Relaxed surfaces of Mn4Tc3Os (Pm)

Miller indices refer to the conventional cell with roughly a = 5.4 Å, b = 4.3 Å, c = 4.7 Å, beta = 90.1°. A slab's termination, or an adsorbate's site, needn't be the most stable one. Unless it was free, the lattice is the bulk crystal's, which may come from another functional.

A (010) slab (12 Mn, 3 Os and 9 Tc atoms, net moment 0.4 μB), relaxed in r2SCAN with the first 8 atoms held:
24
Lattice="4.5924 0 0 0.0127 5.4865 0 0 0 25.4265" pbc="T T F"
Tc 1.634 0.003 11.615
Tc 3.978 1.383 11.615
Mn 1.607 2.769 11.615
Mn 3.867 4.122 11.615
Mn 2.236 1.366 13.812
Tc 4.469 2.723 13.812
Os 2.206 4.125 13.812
Mn 4.541 5.456 13.812
Mn 1.72 2.778 7.097
Mn 4.003 4.148 7.089
Tc 1.735 0.067 7.37
Tc 4.053 1.376 7.372
Mn 2.287 1.38 9.442
Tc 4.534 2.743 9.402
Os 2.263 4.104 9.398
Mn 4.588 5.461 9.432
Tc 1.573 0.005 16.039
Tc 3.919 1.373 16.039
Mn 1.568 2.735 15.951
Mn 3.833 4.124 15.982
Tc 4.451 2.764 18.047
Os 2.162 4.076 18.032
Mn 2.187 1.357 18.345
Mn 4.482 5.449 18.394

A (001) slab (12 Mn, 3 Os and 9 Tc atoms, net moment 1 μB), relaxed in r2SCAN with the first 8 atoms held:
24
Lattice="4.3946 0 0 0 5.4865 0 0 0 26.5528" pbc="T T F"
Mn 2.197 2.703 11.812
Tc 2.197 5.469 11.847
Os 0 1.346 12.408
Mn 0 4.105 12.445
Mn 2.197 1.345 14.069
Tc 2.197 4.084 14.187
Mn 0 0.01 14.74
Tc 0 2.742 14.675
Mn 2.197 2.723 7.11
Tc 2.197 0.041 7.473
Mn 0 4.043 7.735
Os 0 1.286 7.857
Mn 2.197 1.394 9.519
Tc 2.197 4.094 9.563
Mn 0 0.019 10.114
Tc 0 2.77 10.077
Mn 2.197 2.684 16.435
Tc 2.197 5.466 16.45
Os 0 1.308 17.028
Mn 0 4.092 17.012
Tc 2.197 4.03 18.695
Mn 2.197 1.317 18.758
Tc 0 2.827 19.122
Mn 0 0.011 19.438

A (20-1) slab (20 Mn, 5 Os and 15 Tc atoms, net moment 0.2 μB), relaxed in r2SCAN with the first 16 atoms held:
40
Lattice="4.3946 0 0 0 10.7097 0 0 0 24.7611" pbc="T T F"
Mn 2.197 0.023 10.43
Mn 2.197 8.099 10.426
Tc 2.197 2.641 10.483
Tc 2.197 5.36 10.467
Os 0 5.58 11.925
Tc 0 8.298 11.936
Mn 0 0.202 11.958
Mn 0 2.893 11.979
Tc 2.197 1.416 12.82
Mn 2.197 4.155 12.779
Mn 2.197 6.789 12.783
Tc 2.197 9.406 12.836
Os 0 1.636 14.278
Tc 0 4.354 14.289
Mn 0 6.967 14.31
Mn 0 9.658 14.331
Mn 0 8.067 7.136
Mn 0 0.063 7.156
Tc 0 5.473 7.518
Os 0 2.806 7.553
Mn 2.197 1.323 7.885
Mn 2.197 3.997 8.07
Tc 2.197 6.687 8.066
Tc 2.197 9.233 8.17
Os 0 9.528 9.529
Tc 0 1.5 9.59
Mn 0 6.803 9.638
Mn 0 4.157 9.71
Mn 2.197 0.253 15.132
Mn 2.197 2.833 15.067
Tc 2.197 5.465 15.188
Tc 2.197 8.177 15.236
Mn 0 3.021 16.623
Os 0 8.46 16.576
Tc 0 0.337 16.682
Mn 0 5.749 16.797
Tc 2.197 1.524 17.301
Tc 2.197 4.155 17.269
Mn 2.197 6.952 17.582
Mn 2.197 9.635 17.602
